Relaxed structures from a DFT study of gaseous P(OMe)3; name: trimethoxyphosphine

They can include metastable forms and fragments. An ion may have rearranged or come apart. Learned potentials proposed many of the starting structures.

The neutral form of P(OMe)3 (3 C, 9 H, 3 O and 1 P atoms, singlet), relaxed in ωB97X-D3(BJ):
16
pbc="F F F"
P 0.124 -0.929 0.321
C -2.046 -0.06 1.465
O -1.439 -0.478 0.248
H -3.135 -0.103 1.327
H -1.748 0.972 1.713
H -1.765 -0.724 2.302
C -0.101 -0.371 -2.269
O 0.354 -1.255 -1.239
H 0.094 0.678 -1.999
H -1.179 -0.507 -2.436
H 0.452 -0.627 -3.184
C 2.135 0.678 0.759
O 0.742 0.586 0.483
H 2.471 -0.144 1.415
H 2.319 1.637 1.266
H 2.722 0.646 -0.174

The cation of P(OMe)3 (3 C, 9 H, 3 O and 1 P atoms, charge +1, doublet), relaxed in ωB97X-D3(BJ):
16
pbc="F F F"
P 0.083 -0.37 0.066
C -2.108 -0.173 1.592
O -1.427 -0.114 0.297
H -3.139 0.134 1.387
H -1.623 0.524 2.287
H -2.081 -1.203 1.97
C -0.255 -0.497 -2.587
O 0.44 -0.003 -1.396
H 0.217 0.021 -3.429
H -1.319 -0.241 -2.515
H -0.106 -1.582 -2.67
C 2.355 0.704 0.988
O 0.901 0.527 1.027
H 2.844 -0.249 1.229
H 2.572 1.453 1.758
H 2.646 1.068 -0.005
